Relaxed structures from a DFT study of the aqueous cleavage of the Si-C bond of Si(OH)F2-CH2SiH3 (a cluster model of SiC or SiCO) by HF; 3 further explicit waters

They can include metastable forms and fragments. Learned potentials proposed many of the starting structures.

The reactants' complex (1 C, 3 F, 13 H, 4 O and 2 Si atoms, singlet), relaxed in B3LYP-D4 in a continuum of water:
23
pbc="F F F"
O -0.968 -0.255 -0.789
Si -0.988 -0.923 0.68
F -2.232 -1.943 0.799
F -1.348 0.206 1.774
C 0.571 -1.779 1.087
Si 1.221 -3.033 -0.157
F -1.008 3.498 0.387
O -2.355 1.87 -1.34
O 1.149 2.48 0.718
O 1.497 0.921 -1.424
H 0.669 0.401 -1.342
H 1.351 -1.01 1.23
H 0.438 -2.291 2.057
H 2.427 -3.701 0.391
H 0.192 -4.065 -0.444
H 1.583 -2.358 -1.428
H -1.562 0.533 -1.021
H -1.959 2.526 -0.724
H -3.29 1.812 -1.087
H -0.092 3.054 0.542
H 1.149 1.913 1.506
H 2.212 0.268 -1.358
H 1.344 1.876 -0.056

The products' complex (1 C, 3 F, 13 H, 4 O and 2 Si atoms, singlet), relaxed in B3LYP-D4 in a continuum of water:
23
pbc="F F F"
O -0.096 -0.183 -1.707
Si -1.172 -1.433 -1.339
F -0.294 -2.492 -2.323
F -2.061 -0.309 -0.382
C 0.95 -0.249 1.942
Si 2.413 -0.503 0.808
F -2.482 -1.601 -2.307
O -0.992 -2.463 -0.051
O 0.06 2.207 -0.953
O -1.76 2.12 0.77
H 0.635 -0.438 -2.29
H 1.138 0.593 2.627
H 0.041 -0.028 1.365
H 2.225 -1.675 -0.084
H 2.639 0.695 -0.046
H 3.655 -0.731 1.596
H -2.054 1.227 0.487
H -0.671 2.285 -0.204
H 0.017 1.211 -1.278
H 0.766 -1.152 2.546
H -1.385 -2.143 0.774
H 0.934 2.35 -0.545
H -2.506 2.714 0.59

An intermediate (1 C, 3 F, 13 H, 4 O and 2 Si atoms, singlet), relaxed in B3LYP-D4 in a continuum of water:
23
pbc="F F F"
O -0.605 0.163 1.787
Si -0.223 -1.484 1.595
F 0.93 -1.339 2.864
F -1.051 -2.582 2.501
C 1.035 -2.072 0.349
Si 1.839 -0.703 -0.641
F -1.522 -1.555 0.435
O -1.461 1.783 0.006
O 0.565 3.137 -0.858
O -2.247 -0.022 -1.636
H -0.065 0.61 2.456
H 0.566 -2.76 -0.372
H 1.846 -2.614 0.862
H 2.877 -1.248 -1.557
H 2.498 0.29 0.248
H 0.844 0.024 -1.472
H -1.986 -0.728 -1.001
H -0.669 2.316 -0.353
H -1.113 1.156 0.745
H 0.31 3.961 -1.306
H 1.067 2.636 -1.521
H -1.65 -0.126 -2.393
H -1.788 1.156 -0.737

An intermediate (1 C, 3 F, 13 H, 4 O and 2 Si atoms, singlet), relaxed in B3LYP-D4 in a continuum of water:
23
pbc="F F F"
O 1.148 -0.05 -0.714
Si 0.761 1.549 -1.307
F -0.003 0.743 -2.598
F 1.789 2.255 -2.376
C -0.784 2.411 -0.736
Si -1.83 1.387 0.433
F 1.726 2.118 -0.026
O -0.104 -2.208 -1.187
O -0.101 -2.688 1.533
O 1.78 -0.664 1.67
H 1.489 -0.216 0.245
H -1.419 2.661 -1.602
H -0.53 3.347 -0.211
H -3.051 2.13 0.843
H -1.072 1.038 1.663
H -2.262 0.118 -0.21
H -0.209 -2.486 -0.245
H 0.627 -0.888 -1.018
H -1.005 -2.061 -1.517
H 0.113 -3.584 1.841
H -0.925 -2.456 1.992
H 2.68 -1.01 1.774
H 1.181 -1.444 1.752
